Relaxed crystal structures

Si3BP5 (P63/mmc), relaxed in r2SCAN+rVV10:
{"group": "P6_3/mmc", "cell": {"a": 3.347, "c": 31.437}, "sites": [["Si", "2a", 0, 0, 0], ["Si", "4f", "1/3", "2/3", 0.6034], ["B", "2b", 0, 0, 0.25], ["P", "2c", "1/3", "2/3", 0.25], ["P", "4e", 0, 0, 0.1397], ["P", "4f", "1/3", "2/3", 0.0449]]}

Si3BP5 (P1), relaxed in r2SCAN+rVV10:
{"group": "P1", "cell": {"a": 6.15, "b": 6.093, "c": 5.019, "alpha": 65.51, "beta": 65.82, "gamma": 79.99}, "sites": [["B", "1a", 0.6, 0.8, 0.8], ["Si", "1a", 0.195, 0.606, 0.5771], ["Si", "1a", 0.8048, 0.3996, 0.3772], ["Si", "1a", 0.4111, 0.1834, 0.2043], ["P", "1a", 0.3104, 0.9013, 0.0968], ["P", "1a", 0.7149, 0.064, 0.3686], ["P", "1a", 0.8809, 0.7233, 0.9243], ["P", "1a", 0.0934, 0.2701, 0.575], ["P", "1a", 0.5076, 0.522, 0.7493]]}

Si3BP5 (C222), relaxed in r2SCAN+rVV10:
{"group": "C222", "cell": {"a": 4.971, "b": 24.925, "c": 4.949}, "sites": [["Si", "2b", 0.5, 0, 0], ["Si", "2d", 0, 0, 0.5], ["Si", "4h", 0.5, 0.1022, 0.5], ["Si", "4h", 0, 0.1984, 0.5], ["B", "4g", 0.5, 0.2018, 0], ["P", "8l", 0.2206, 0.0564, 0.2239], ["P", "8l", 0.7444, 0.1517, 0.2104], ["P", "4k", 0.25, 0.25, 0.2121]]}

Si3BP5 (P21), relaxed in r2SCAN+rVV10:
{"group": "P2_1", "cell": {"a": 6.114, "b": 5.786, "c": 9.312, "beta": 109.12}, "sites": [["Si", "2a", 0.3308, 0.0013, -0.0091], ["Si", "2a", 0.9364, 0.0014, 0.2075], ["Si", "2a", 0.5291, 0, 0.4003], ["B", "2a", 0.1293, -0.0147, 0.5939], ["P", "2a", 0.7341, 0.3434, 0.8051], ["P", "2a", 0.3199, 0.3874, 0.0111], ["P", "2a", 0.9477, 0.3889, 0.2231], ["P", "2a", 0.5537, 0.3894, 0.3923], ["P", "2a", 0.1167, 0.343, 0.5815]]}

Si3BP5 (P-3m1), relaxed in r2SCAN+rVV10:
{"group": "P-3m1", "cell": {"a": 3.43, "c": 128.615}, "sites": [["B", "2c", 0, 0, 0.0068], ["P", "2d", "1/3", "2/3", 0.0117], ["B", "2d", "1/3", "2/3", 0.0271], ["P", "2d", "2/3", "1/3", 0.0318], ["B", "2d", "2/3", "1/3", 0.0471], ["P", "2c", 0, 0, 0.0519], ["B", "2c", 0, 0, 0.0672], ["P", "2d", "1/3", "2/3", 0.0719], ["Si", "2d", "1/3", "2/3", 0.0894], ["P", "2d", "2/3", "1/3", 0.0972], ["P", "2d", "1/3", "2/3", 0.1229], ["Si", "2d", "2/3", "1/3", 0.131], ["Si", "2d", "2/3", "1/3", 0.1493], ["P", "2d", "1/3", "2/3", 0.1573], ["P", "2d", "2/3", "1/3", 0.1834], ["Si", "2d", "1/3", "2/3", 0.1914], ["Si", "2d", "1/3", "2/3", 0.2098], ["P", "2d", "2/3", "1/3", 0.2178], ["P", "2d", "1/3", "2/3", 0.244], ["Si", "2d", "2/3", "1/3", 0.252], ["Si", "2d", "2/3", "1/3", 0.2704], ["P", "2d", "1/3", "2/3", 0.2785], ["P", "2d", "2/3", "1/3", 0.3046], ["Si", "2d", "1/3", "2/3", 0.3127], ["Si", "2d", "1/3", "2/3", 0.331], ["P", "2d", "2/3", "1/3", 0.3391], ["P", "2d", "1/3", "2/3", 0.3652], ["Si", "2d", "2/3", "1/3", 0.3733], ["Si", "2d", "2/3", "1/3", 0.3916], ["P", "2d", "1/3", "2/3", 0.3997], ["P", "2d", "2/3", "1/3", 0.4249], ["P", "2c", 0, 0, 0.4339], ["P", "2d", "1/3", "2/3", 0.4487], ["P", "2d", "2/3", "1/3", 0.4576], ["P", "2d", "1/3", "2/3", 0.4829], ["Si", "2c", 0, 0, 0.4909]]}

Si3BP5 (P1), relaxed in r2SCAN+rVV10:
{"group": "P1", "cell": {"a": 6.8, "b": 6.377, "c": 31.304, "alpha": 89.29, "beta": 90.06, "gamma": 90.07}, "sites": [["B", "1a", 0, 0, 0], ["B", "1a", 0.5001, -0.0001, 0.0016], ["B", "1a", 0, 0.4999, 0.0015], ["B", "1a", 0.5001, 0.5, -0.0001], ["B", "1a", 0.2503, 0.2455, 0.0758], ["B", "1a", 0.7504, 0.7452, 0.0758], ["B", "1a", 0.2496, 0.7542, 0.9258], ["B", "1a", 0.7498, 0.2548, 0.9258], ["Si", "1a", 0.2505, 0.7452, 0.0803], ["Si", "1a", 0.7504, 0.245, 0.0803], ["Si", "1a", 0.2497, 0.2539, 0.9216], ["Si", "1a", 0.7496, 0.7557, 0.9216], ["P", "1a", 0.258, 0.0159, 0.0358], ["P", "1a", 0.2424, 0.48, 0.0358], ["P", "1a", 0.7424, 0.9797, 0.0358], ["P", "1a", 0.758, 0.5157, 0.0358], ["P", "1a", 0.9808, 0.2624, 0.9644], ["P", "1a", 0.519, 0.2417, 0.9644], ["P", "1a", 0.0189, 0.7419, 0.9644], ["P", "1a", 0.4808, 0.7627, 0.9644], ["P", "1a", 0.0255, 0.1726, 0.1167], ["P", "1a", 0.9757, 0.8133, 0.1167], ["P", "1a", 0.4756, 0.3132, 0.1167], ["P", "1a", 0.5255, 0.6725, 0.1167], ["P", "1a", 0.1691, 0.9797, 0.8829], ["P", "1a", 0.8301, 0.0346, 0.8829], ["P", "1a", 0.3294, 0.5329, 0.8831], ["P", "1a", 0.6693, 0.4815, 0.883], ["P", "1a", 0.1643, 0.4889, 0.1997], ["P", "1a", 0.84, 0.4869, 0.1992], ["P", "1a", 0.3377, -0.0132, 0.1997], ["P", "1a", 0.6619, -0.0112, 0.1992], ["Si", "1a", 0.2512, 0.2351, 0.2455], ["Si", "1a", 0.7512, 0.235, 0.2454], ["Si", "1a", 0.2512, 0.735, 0.2461], ["Si", "1a", 0.7512, 0.7351, 0.2449], ["P", "1a", 0.5021, 0.3082, 0.29], ["P", "1a", 0.5032, 0.6564, 0.29], ["P", "1a", 0.0007, 0.1565, 0.29], ["P", "1a", -0.0004, 0.8083, 0.29], ["P", "1a", 0.1295, -0.0232, 0.3941], ["P", "1a", 0.6287, -0.0235, 0.3931], ["P", "1a", 0.3749, 0.4769, 0.3941], ["P", "1a", 0.8757, 0.4764, 0.3931], ["Si", "1a", 0.1249, 0.3029, 0.4254], ["Si", "1a", 0.6266, 0.3021, 0.425], ["Si", "1a", 0.3796, 0.8029, 0.4254], ["Si", "1a", 0.8779, 0.8021, 0.425], ["Si", "1a", 0.1263, 0.298, 0.5008], ["Si", "1a", 0.6272, 0.2975, 0.5006], ["Si", "1a", 0.3789, 0.798, 0.5008], ["Si", "1a", 0.878, 0.7975, 0.5006], ["P", "1a", 0.1282, -0.0323, 0.5322], ["P", "1a", 0.629, -0.0318, 0.5324], ["P", "1a", 0.3774, 0.4677, 0.5322], ["P", "1a", 0.8767, 0.4682, 0.5324], ["P", "1a", 0.1268, 0.2703, 0.6388], ["P", "1a", 0.6271, 0.2709, 0.6388], ["P", "1a", 0.3778, 0.7708, 0.6388], ["P", "1a", 0.8789, 0.7702, 0.6387], ["Si", "1a", 0.1284, 0.9409, 0.6706], ["Si", "1a", 0.6291, 0.9405, 0.6702], ["Si", "1a", 0.3769, 0.4408, 0.6703], ["Si", "1a", 0.8773, 0.4408, 0.6705], ["Si", "1a", 0.129, 0.9364, 0.7461], ["Si", "1a", 0.6299, 0.936, 0.7455], ["Si", "1a", 0.3769, 0.4365, 0.7458], ["Si", "1a", 0.877, 0.4361, 0.746], ["P", "1a", 0.127, 0.2628, 0.7777], ["P", "1a", 0.6262, 0.261, 0.7772], ["P", "1a", 0.3807, 0.7628, 0.7772], ["P", "1a", 0.8791, 0.7619, 0.7777]]}

SiB2P4 (I-4), relaxed in r2SCAN+rVV10:
{"group": "I-4", "cell": {"a": 4.644, "c": 19.66}, "sites": [["B", "2a", 0, 0, 0], ["B", "2b", 0, 0, 0.5], ["B", "4f", 0, 0.5, 0.8796], ["Si", "4f", 0, 0.5, 0.1259], ["P", "8g", 0.278, 0.7605, 0.057], ["P", "8g", 0.1981, 0.15, 0.1862]]}

Si3BP5 (P222), relaxed in r2SCAN+rVV10:
{"group": "P222", "cell": {"a": 4.918, "b": 4.931, "c": 49.994}, "sites": [["B", "1a", 0, 0, 0], ["B", "1e", 0.5, 0.5, 0], ["B", "2s", 0, 0.5, 0.0435], ["B", "2r", 0.5, 0, 0.0436], ["B", "2q", 0, 0, 0.0891], ["Si", "2t", 0.5, 0.5, 0.0917], ["Si", "2r", 0.5, 0, 0.1389], ["Si", "2q", 0, 0, 0.1897], ["Si", "2t", 0.5, 0.5, 0.1908], ["Si", "2r", 0.5, 0, 0.2419], ["Si", "2q", 0, 0, 0.2934], ["Si", "2t", 0.5, 0.5, 0.2936], ["Si", "2r", 0.5, 0, 0.3451], ["Si", "2q", 0, 0, 0.3968], ["Si", "2t", 0.5, 0.5, 0.3968], ["Si", "2r", 0.5, 0, 0.4484], ["Si", "1d", 0, 0, 0.5], ["Si", "1h", 0.5, 0.5, 0.5], ["P", "4u", 0.2523, 0.2524, 0.0217], ["P", "4u", 0.2331, 0.7644, 0.0653], ["P", "4u", 0.2037, 0.2466, 0.1146], ["P", "4u", 0.2258, 0.717, 0.162], ["P", "4u", 0.2199, 0.275, 0.2185], ["P", "4u", 0.2229, 0.7215, 0.2653], ["P", "4u", 0.2216, 0.2772, 0.3218], ["P", "4u", 0.2223, 0.7222, 0.3685], ["P", "4u", 0.222, 0.2776, 0.425], ["P", "4u", 0.2221, 0.7223, 0.4718]]}

Si3BP5 (P-4), relaxed in r2SCAN+rVV10:
{"group": "P-4", "cell": {"a": 4.938, "c": 50.151}, "sites": [["B", "1a", 0, 0, 0], ["B", "1c", 0.5, 0.5, 0], ["B", "2g", 0, 0.5, 0.0432], ["B", "2g", 0.5, 0, 0.0434], ["B", "2e", 0, 0, 0.0886], ["Si", "2f", 0.5, 0.5, 0.0911], ["Si", "2g", 0.5, 0, 0.138], ["Si", "2e", 0, 0, 0.189], ["Si", "2f", 0.5, 0.5, 0.1901], ["Si", "2g", 0, 0.5, 0.2413], ["Si", "2e", 0, 0, 0.293], ["Si", "2f", 0.5, 0.5, 0.2932], ["Si", "2g", 0.5, 0, 0.3448], ["Si", "2e", 0, 0, 0.3965], ["Si", "2f", 0.5, 0.5, 0.3966], ["Si", "2g", 0, 0.5, 0.4483], ["Si", "1b", 0, 0, 0.5], ["Si", "1d", 0.5, 0.5, 0.5], ["P", "4h", 0.2526, 0.2522, 0.0216], ["P", "4h", 0.2331, 0.7647, 0.0649], ["P", "4h", 0.204, 0.2468, 0.114], ["P", "4h", 0.2312, 0.7222, 0.1616], ["P", "4h", 0.2701, 0.2251, 0.2176], ["P", "4h", 0.2733, 0.7716, 0.2651], ["P", "4h", 0.227, 0.272, 0.321], ["P", "4h", 0.2277, 0.7274, 0.3686], ["P", "4h", 0.2724, 0.2274, 0.4245], ["P", "4h", 0.2725, 0.7725, 0.472]]}

Si3BP5 (Cm), relaxed in r2SCAN+rVV10:
{"group": "Cm", "cell": {"a": 16.441, "b": 3.42, "c": 50.388, "beta": 96.92}, "sites": [["B", "2a", 0.9862, 0.5, 0.9421], ["B", "2a", 0.0592, 0, 0.9954], ["B", "2a", 0.1313, 0.5, 0.0482], ["B", "2a", 0.9606, 0, 0.0458], ["B", "2a", 0.891, 0.5, 0.9933], ["B", "2a", 0.8173, 0, 0.9411], ["B", "2a", 0.2242, 0.5, 0.9948], ["B", "2a", 0.3005, 0, 0.0458], ["P", "2a", 0.0192, 0.5, 0.0588], ["P", "2a", 0.9491, 0, 0.0067], ["P", "2a", 0.8764, 0.5, 0.9537], ["P", "2a", 0.0404, 0, 0.9567], ["P", "2a", 0.1171, 0.5, 0.0084], ["P", "2a", 0.1938, 0, 0.0589], ["P", "2a", 0.2142, 0.5, 0.9559], ["P", "2a", 0.2841, 0, 0.0069], ["P", "2a", 0.3557, 0.5, 0.0603], ["P", "2a", 0.1477, 0, 0.9343], ["Si", "2a", 0.2123, 0, 0.104], ["Si", "2a", 0.0811, 0, 0.1157], ["Si", "2a", 0.1998, 0.5, 0.1596], ["P", "2a", -0.0015, 0.5, 0.1019], ["P", "2a", 0.2815, 0.5, 0.1248], ["P", "2a", 0.1104, 0, 0.1606], ["Si", "2a", 0.8023, 0, 0.9003], ["Si", "2a", 0.9326, 0, 0.8878], ["Si", "2a", 0.8201, 0.5, 0.8433], ["P", "2a", 0.0094, 0.5, 0.9042], ["P", "2a", 0.7374, 0.5, 0.8775], ["P", "2a", 0.9097, 0, 0.843], ["P", "2a", 0.2775, 0.5, 0.2004], ["P", "2a", 0.3586, 0, 0.1893], ["P", "2a", 0.201, 0, 0.578], ["P", "2a", 0.1693, 0.5, 0.6049], ["P", "2a", 0.6648, 0, 0.8117], ["P", "2a", 0.7471, 0.5, 0.8018], ["Si", "2a", 0.6584, 0, 0.3206], ["Si", "2a", 0.5329, 0, 0.3384], ["Si", "2a", 0.6693, 0.5, 0.3782], ["Si", "2a", 0.4529, 0.5, 0.2854], ["Si", "2a", 0.5791, 0.5, 0.2681], ["Si", "2a", 0.445, 0, 0.228], ["P", "2a", 0.6671, 0, 0.2762], ["P", "2a", 0.7322, 0.5, 0.3399], ["P", "2a", 0.5824, 0, 0.3825], ["P", "2a", 0.4448, 0.5, 0.33], ["P", "2a", 0.3794, 0, 0.2657], ["P", "2a", 0.5318, 0.5, 0.2241], ["Si", "2a", 0.0358, 0.5, 0.4938], ["Si", "2a", 0.9251, 0.5, 0.519], ["Si", "2a", 0.0777, 0, 0.5511], ["Si", "2a", 0.8195, 0, 0.4697], ["Si", "2a", 0.9313, 0, 0.4447], ["Si", "2a", 0.7805, 0.5, 0.4121], ["P", "2a", 0.0204, 0.5, 0.4487], ["P", "2a", 0.1171, 0, 0.509], ["P", "2a", -0.0036, 0.5, 0.5605], ["P", "2a", 0.8355, 0, 0.5151], ["P", "2a", 0.7384, 0.5, 0.4539], ["P", "2a", 0.8625, 0, 0.4029], ["Si", "2a", 0.5442, 0.5, 0.716], ["Si", "2a", 0.4282, 0.5, 0.7389], ["Si", "2a", 0.5745, 0, 0.7739], ["Si", "2a", 0.3279, 0, 0.6899], ["Si", "2a", 0.4417, 0, 0.6659], ["Si", "2a", 0.2911, 0.5, 0.6326], ["P", "2a", 0.5314, 0.5, 0.6705], ["P", "2a", 0.6238, 0, 0.733], ["P", "2a", 0.491, 0.5, 0.7811], ["P", "2a", 0.3391, 0, 0.7348], ["P", "2a", 0.2477, 0.5, 0.674], ["P", "2a", 0.3734, 0, 0.6239]]}

Si3BP5 (P3m1), relaxed in r2SCAN+rVV10:
{"group": "P3m1", "cell": {"a": 3.475, "c": 14.809}, "sites": [["P", "1a", 0, 0, 0], ["Si", "1b", "1/3", "2/3", 0.0674], ["P", "1b", "1/3", "2/3", 0.2201], ["B", "1c", "2/3", "1/3", 0.2611], ["P", "1c", "2/3", "1/3", 0.3924], ["Si", "1a", 0, 0, 0.4745], ["P", "1b", "1/3", "2/3", 0.5575], ["Si", "1b", "1/3", "2/3", 0.7073], ["P", "1c", "2/3", "1/3", 0.7756]]}

Si3P4 (P-3m1), relaxed in r2SCAN+rVV10:
{"group": "P-3m1", "cell": {"a": 3.548, "c": 12.109}, "sites": [["Si", "1a", 0, 0, 0], ["P", "2d", "1/3", "2/3", 0.0995], ["Si", "2d", "1/3", "2/3", 0.2835], ["P", "2d", "2/3", "1/3", 0.3644]]}

Si3BP5 (Cm), relaxed in r2SCAN+rVV10:
{"group": "Cm", "cell": {"a": 14.249, "b": 3.416, "c": 57.536, "beta": 95.29}, "sites": [["B", "2a", 0.9528, 0, 0.0114], ["B", "2a", 0.7747, 0.5, 0.0293], ["B", "2a", 0.5975, 0, 0.047], ["B", "2a", 0.4225, 0.5, 0.0656], ["B", "2a", 0.1316, 0.5, 0.9933], ["B", "2a", 0.3072, 0, 0.9753], ["B", "2a", 0.4853, 0.5, 0.9573], ["B", "2a", 0.661, 0, 0.9392], ["P", "2a", 0.8733, 0.5, 0.007], ["P", "2a", 0.6958, 0, 0.0251], ["P", "2a", 0.5201, 0.5, 0.0432], ["P", "2a", 0.3459, 0, 0.0601], ["P", "2a", 0.0524, 0, 0.9891], ["P", "2a", 0.2284, 0.5, 0.9707], ["P", "2a", 0.4079, 0, 0.9539], ["P", "2a", 0.5832, 0.5, 0.9353], ["P", "2a", 0.7601, 0.5, 0.0899], ["P", "2a", 0.4533, 0.5, 0.1003], ["Si", "2a", 0.6633, 0, 0.0796], ["Si", "2a", 0.5524, 0, 0.1066], ["P", "2a", 0.2351, 0.5, 0.9117], ["P", "2a", 0.547, 0.5, 0.8964], ["Si", "2a", 0.3322, 0, 0.9179], ["Si", "2a", 0.4455, 0, 0.8916], ["Si", "2a", 0.7887, 0, 0.2373], ["Si", "2a", 0.6298, 0, 0.2438], ["Si", "2a", 0.7458, 0.5, 0.285], ["Si", "2a", 0.5789, 0.5, 0.1931], ["Si", "2a", 0.738, 0.5, 0.1871], ["Si", "2a", 0.6242, 0, 0.145], ["P", "2a", 0.8292, 0, 0.2003], ["P", "2a", 0.8555, 0.5, 0.2582], ["P", "2a", 0.6418, 0, 0.2833], ["P", "2a", 0.5389, 0.5, 0.2303], ["P", "2a", 0.5131, 0, 0.1719], ["P", "2a", 0.7284, 0.5, 0.1478], ["Si", "2a", 0.4173, 0.5, 0.8055], ["Si", "2a", 0.2582, 0.5, 0.8116], ["Si", "2a", 0.3717, 0, 0.8533], ["Si", "2a", 0.2075, 0, 0.7614], ["Si", "2a", 0.3661, 0, 0.7552], ["Si", "2a", 0.251, 0.5, 0.713], ["P", "2a", 0.4577, 0.5, 0.7684], ["P", "2a", 0.4831, 0, 0.8268], ["P", "2a", 0.2676, 0.5, 0.851], ["P", "2a", 0.167, 0, 0.7985], ["P", "2a", 0.1421, 0.5, 0.7403], ["P", "2a", 0.355, 0, 0.7157], ["Si", "2a", 0.8322, 0.5, 0.3216], ["Si", "2a", -0.0669, 0, 0.3638], ["P", "2a", -0.0649, 0, 0.3245], ["P", "2a", 0.7276, 0.5, 0.3501], ["P", "2a", 0.7815, 0, 0.373], ["P", "2a", 0.0235, 0.5, 0.3774], ["Si", "2a", 0.0055, 0.5, 0.4161], ["Si", "2a", 0.0027, 0, 0.4636], ["P", "2a", -0.0801, 0, 0.428], ["P", "2a", 0.1591, 0.5, 0.4334], ["P", "2a", 0.1591, 0, 0.4588], ["P", "2a", 0.9465, 0.5, 0.4833], ["Si", "2a", 0.0434, 0.5, 0.5169], ["Si", "2a", 0.1434, 0, 0.5597], ["P", "2a", 0.1462, 0, 0.5204], ["P", "2a", 0.9394, 0.5, 0.5456], ["P", "2a", -0.0081, 0, 0.5687], ["P", "2a", 0.2342, 0.5, 0.5731], ["Si", "2a", 0.2168, 0.5, 0.6118], ["Si", "2a", 0.2145, 0, 0.6593], ["P", "2a", 0.1313, 0, 0.6238], ["P", "2a", 0.3705, 0.5, 0.629], ["P", "2a", 0.3706, 0, 0.6544], ["P", "2a", 0.1575, 0.5, 0.6789]]}

Si3BP5 (C2/m), relaxed in r2SCAN+rVV10:
{"group": "C2/m", "cell": {"a": 31.171, "b": 3.449, "c": 12.137, "beta": 108.28}, "sites": [["Si", "4i", 0.0427, 0, 0.3749], ["Si", "4i", 0.1581, 0, 0.1312], ["Si", "4i", 0.1621, 0, 0.6375], ["Si", "4i", 0.337, 0, 0.1129], ["Si", "4i", 0.3398, 0, 0.6153], ["Si", "4i", 0.4557, 0, 0.8737], ["B", "4i", 0.0648, 0, 0.8841], ["B", "4i", 0.4318, 0, 0.3437], ["P", "4i", 0.0015, 0, 0.1721], ["P", "4i", 0.0824, 0, 0.0548], ["P", "4i", 0.0859, 0, 0.59], ["P", "4i", 0.1942, 0, 0.4958], ["P", "4i", 0.1954, 0, 0.9994], ["P", "4i", 0.3036, 0, 0.2524], ["P", "4i", 0.3077, 0, 0.7564], ["P", "4i", 0.414, 0, 0.1737], ["P", "4i", 0.4152, 0, 0.6777], ["P", "4i", 0.4977, 0, 0.4099]]}
